Relaxed structures from a DFT study of these cases:
- the reaction Hf* + F* + HCl(g) → HfCl* + HF(g) at the added Hf atom (originally bonded to 6 F) on HfF4(100) with one added HfF4 unit
- the added Hf atom (originally bonded to 6 F) carrying 1 Cl (the surface has 1 F fewer) on HfF4(100) with one added HfF4 unit
- the reaction Hf* + 4 F* + HCl(g) → HfF3Cl(g) + HF(g) at the added Hf atom (originally bonded to 6 F) on HfF4(100) with one added HfF4 unit
- the reaction Hf* + 4 F* → HfF4(g) at the added Hf atom (originally bonded to 6 F) on HfF4(100) with one added HfF4 unit
- the reaction HfCl* + 3 F* → HfF3Cl(g) at the added Hf atom (originally bonded to 6 F) on HfF4(100) with one added HfF4 unit
- the etch reaction HfF4(s) + HCl(g) → HfF3Cl(g) + HF(g) of bulk HfF4 (C2/c)
- the reaction Hf* + 4 F* + SiCl4(g) → HfF3Cl(g) + SiFCl3(g) at the added Hf atom (originally bonded to 6 F) on HfF4(100) with one added HfF4 unit
- the reaction Hf* + F* + SiCl4(g) → HfCl* + SiFCl3(g) at the added Hf atom (originally bonded to 6 F) on HfF4(100) with one added HfF4 unit

They can include metastable forms and reference structures, such as a clean host or a free molecule. Learned potentials proposed many of the starting structures, and made any amorphous part.

A slab (128 F and 32 Hf atoms), relaxed in r2SCAN+rVV10 with the first 54 atoms held:
160
Lattice="12.5099 0 0 -3.1301 12.1119 0 0 0 35" pbc="T T F"
F 6.862 3.337 6
F -0.847 4.198 6.009
F -0.958 9.393 6
F 3.844 10.254 6.009
F 12.185 1.041 6.611
F 3.534 3.062 6.595
F 4.365 7.097 6.611
F 8.224 9.118 6.595
F 9.27 5.714 6.898
F 1.45 11.769 6.898
F 7.005 0.626 7.086
F -0.815 6.682 7.086
F 9.272 3.13 7.294
F 1.452 9.186 7.294
Hf 7.364 2.529 7.61
Hf 10.753 4.718 7.566
Hf -0.456 8.585 7.61
Hf 2.933 10.774 7.566
F 1.586 2.205 8.095
F 6.276 8.261 8.095
F 4.196 5.037 8.199
F 8.885 11.093 8.199
F 5.468 2.561 8.308
F 10.158 8.617 8.308
F 11.482 2.902 8.389
F 3.661 8.958 8.389
Hf -0.117 1.059 8.47
Hf 3.429 3.119 8.461
Hf 4.573 7.115 8.47
Hf 8.118 9.175 8.461
F 7.421 4.031 8.985
F -0.319 5.206 9.028
F -0.399 10.087 8.985
F 4.371 11.262 9.028
F 1.973 4.347 9.243
F 6.662 10.404 9.243
F 10.512 0.708 9.254
F 3.602 1.217 9.28
F 8.157 1.512 9.276
F 6.129 6.044 9.302
F 2.691 6.764 9.254
F 8.292 7.274 9.28
F 0.337 7.568 9.277
F -1.691 12.1 9.302
F 9.638 5.04 9.384
F 1.818 11.096 9.384
F 0.243 1.979 10.409
F 4.248 3.604 10.396
Hf 7.881 5.522 10.368
Hf 1.084 5.927 10.354
F 4.932 8.034 10.409
F 8.938 9.661 10.396
Hf 0.06 11.578 10.368
Hf 5.774 11.983 10.354
F 7.154 0.31 11.407
F 6.284 4.602 11.411
F 2.779 5.4 11.414
F -0.667 6.365 11.407
F -1.535 10.657 11.411
F 7.468 11.456 11.415
F 4.664 0.393 11.501
F 2.289 0.924 11.52
F 9.437 1.51 11.522
F 8.66 3.915 11.466
F 0.611 4.204 11.455
F 9.353 6.449 11.501
F 6.978 6.98 11.519
F 1.617 7.565 11.522
F 0.841 9.971 11.467
F 5.3 10.26 11.454
F 0.002 0.391 12.344
Hf 0.915 2.272 12.334
Hf 4.385 4.428 12.311
F 4.691 6.447 12.346
Hf 5.605 8.328 12.334
Hf 9.075 10.484 12.311
F 2.783 3.085 12.369
F 7.473 9.141 12.368
F 5.168 2.573 12.733
F 11.425 2.575 12.709
F 3.604 8.631 12.709
F 9.858 8.629 12.732
Hf 5.962 0.712 13.108
F 7.554 2.067 13.097
Hf 9.432 2.869 13.13
F 10.333 4.755 13.071
Hf 10.652 6.768 13.108
F -0.266 8.123 13.096
Hf 1.612 8.924 13.131
F 2.512 10.812 13.074
F 0.898 3.611 13.939
F 5.701 4.764 13.92
F -0.211 5.776 13.924
F 5.588 9.665 13.94
F -2.119 10.82 13.92
F 4.482 11.832 13.92
F 4.014 0.524 13.984
F 9.741 0.988 14.032
F 1.601 1.22 14.034
F 8.09 4.183 14.023
F 3.178 4.915 13.975
F 8.707 6.58 13.986
F 1.919 7.042 14.031
F 6.293 7.275 14.033
F 0.269 10.237 14.025
F 7.868 10.971 13.974
F 6.077 1.433 15.032
F 10.194 3.21 15.045
F -1.742 7.494 15.032
F 2.374 9.264 15.046
Hf 1.427 5.266 15.075
Hf 7.156 5.69 15.087
Hf 6.117 11.323 15.074
Hf -0.664 11.746 15.087
F 8.303 0.776 16.14
F 2.334 3.683 16.055
F 0.484 6.832 16.141
F 7.024 9.74 16.053
F 6.747 3.921 16.183
F -0.165 4.429 16.163
F 8.905 5.224 16.199
F 5.382 6.001 16.167
F -1.073 9.98 16.186
F 4.524 10.485 16.161
F 1.087 11.281 16.197
F -2.439 12.058 16.166
F 2.813 1.173 16.412
F 7.504 7.23 16.41
F 10.574 0.027 16.461
F 2.755 6.082 16.462
Hf 6.877 2.014 16.971
F 4.865 2.436 17.05
Hf 10.459 4.122 16.981
Hf -0.943 8.071 16.971
Hf 2.64 10.178 16.981
F 11.506 2.285 17.133
F 3.686 8.341 17.135
F 9.555 8.493 17.054
F 8.794 2.9 17.245
F 0.974 8.957 17.244
F 6.194 0.079 17.348
F 10.883 6.135 17.346
Hf 12.018 0.46 17.832
Hf 4.2 6.515 17.832
Hf 2.925 2.688 17.873
Hf 7.614 8.745 17.873
F 4.095 4.517 18.147
F 8.784 10.574 18.149
F 1.259 1.29 18.349
F 5.951 7.346 18.347
F 1.594 3.88 18.541
F 6.281 9.937 18.537
F 6.838 2.223 18.83
F 10.542 4.035 18.847
F -0.98 8.277 18.831
F 2.723 10.091 18.847
F 3.65 1.929 19.43
F 8.332 7.987 19.433
F 11.142 0.749 19.457
F 3.331 6.803 19.462

A slab (128 F and 32 Hf atoms), relaxed in r2SCAN+rVV10 with the first 54 atoms held:
160
Lattice="12.5099 0 0 -3.1301 12.1119 0 0 0 35" pbc="T T F"
F 6.862 3.337 6
F -0.847 4.198 6.009
F -0.958 9.393 6
F 3.844 10.254 6.009
F 12.185 1.041 6.611
F 3.534 3.062 6.595
F 4.365 7.097 6.611
F 8.224 9.118 6.595
F 9.27 5.714 6.898
F 1.45 11.769 6.898
F 7.005 0.626 7.086
F -0.815 6.682 7.086
F 9.272 3.13 7.294
F 1.452 9.186 7.294
Hf 7.364 2.529 7.61
Hf 10.753 4.718 7.566
Hf -0.456 8.585 7.61
Hf 2.933 10.774 7.566
F 1.586 2.205 8.095
F 6.276 8.261 8.095
F 4.196 5.037 8.199
F 8.885 11.093 8.199
F 5.468 2.561 8.308
F 10.158 8.617 8.308
F 11.482 2.902 8.389
F 3.661 8.958 8.389
Hf -0.117 1.059 8.47
Hf 3.429 3.119 8.461
Hf 4.573 7.115 8.47
Hf 8.118 9.175 8.461
F 7.421 4.031 8.985
F -0.319 5.206 9.028
F -0.399 10.087 8.985
F 4.371 11.262 9.028
F 1.973 4.347 9.243
F 6.662 10.404 9.243
F 10.512 0.708 9.254
F 3.602 1.217 9.28
F 8.157 1.512 9.276
F 6.129 6.044 9.302
F 2.691 6.764 9.254
F 8.292 7.274 9.28
F 0.337 7.568 9.277
F -1.691 12.1 9.302
F 9.638 5.04 9.384
F 1.818 11.096 9.384
F 0.243 1.979 10.409
F 4.248 3.604 10.396
Hf 7.881 5.522 10.368
Hf 1.084 5.927 10.354
F 4.932 8.034 10.409
F 8.938 9.661 10.396
Hf 0.06 11.578 10.368
Hf 5.774 11.983 10.354
F 7.158 0.311 11.417
F 8.661 3.908 11.447
F 6.282 4.594 11.418
F 2.776 5.404 11.428
F -0.668 6.365 11.407
F 5.301 10.258 11.447
F -1.533 10.66 11.402
F 7.472 11.461 11.413
F 4.663 0.381 11.52
F 2.288 0.932 11.499
F 9.44 1.511 11.517
F 0.611 4.208 11.466
F 9.345 6.452 11.503
F 6.972 6.966 11.533
F 1.619 7.575 11.504
F 0.844 9.973 11.468
Hf 0.918 2.272 12.332
Hf 4.387 4.423 12.317
Hf 5.606 8.327 12.342
Hf 9.074 10.485 12.301
F 0.005 0.396 12.359
F 2.782 3.091 12.353
F 4.687 6.442 12.36
F 7.475 9.133 12.353
F 11.431 2.588 12.718
F 3.605 8.624 12.706
F 9.859 8.629 12.712
F 5.163 2.565 12.757
Hf 5.977 0.703 13.126
F 7.554 2.075 13.108
Hf 9.429 2.871 13.121
F 10.324 4.762 13.061
Hf 10.638 6.776 13.108
F -0.263 8.114 13.09
Hf 1.614 8.923 13.118
F 2.532 10.801 13.086
F 5.681 4.762 13.94
F -0.231 5.766 13.919
F 5.595 9.676 13.921
F -2.097 10.803 13.889
F 4.499 11.853 13.948
F 4.051 0.507 14.016
F 9.76 0.983 14.02
F 1.685 1.227 13.986
F 0.918 3.597 13.97
F 8.07 4.222 13.966
F 3.169 4.868 14.012
F 8.702 6.599 14.011
F 1.913 7.018 13.985
F 0.274 10.223 14.021
F 7.891 10.944 13.968
F 6.275 7.266 14.065
F 10.121 3.219 15.035
F -1.746 7.522 15.023
F 2.371 9.226 15.043
F 6.106 1.429 15.068
Hf 1.401 5.294 15.05
Hf 7.156 5.677 15.1
Hf 6.168 11.32 15.097
Hf -0.674 11.723 15.072
F 0.675 0.094 15.992
F 6.983 9.674 16.033
F 6.772 3.852 16.142
F 0.47 6.841 16.126
F 4.509 10.511 16.133
F 8.38 0.78 16.186
F 2.25 3.773 16.228
F -0.171 4.428 16.161
F 8.882 5.188 16.207
F 5.373 5.887 16.238
F -1.11 10.001 16.187
F 1.091 11.268 16.185
F 2.863 1.145 16.436
F 2.771 6.15 16.378
F 7.523 12.054 16.439
F 7.469 7.2 16.457
Hf 6.947 1.987 16.98
F 11.375 2.229 17.044
Hf 10.47 4.079 16.989
Hf -0.97 8.08 16.984
Hf 2.64 10.177 16.963
F 4.89 2.445 17.074
F 3.745 8.358 17.116
F 9.544 8.508 17.104
F 0.966 8.959 17.224
F 10.866 6.13 17.295
F 6.197 0.08 17.351
F 8.781 2.916 17.351
Hf 3.01 2.627 17.793
Hf 4.157 6.543 17.822
Hf 12.19 0.444 17.857
Hf 7.555 8.747 17.897
F 1.078 2.23 18.099
F 3.772 4.522 18.219
F 8.517 10.563 18.171
F 5.916 7.186 18.434
F 6.038 9.746 18.484
F -1.764 11.882 18.483
F 6.78 2.212 18.836
F 10.684 4.055 18.848
F -0.928 8.17 18.848
F 2.724 10.073 18.826
F 11.281 0.893 19.437
F 3.137 6.819 19.37
F 3.462 2.037 19.505
F 8.264 7.983 19.46
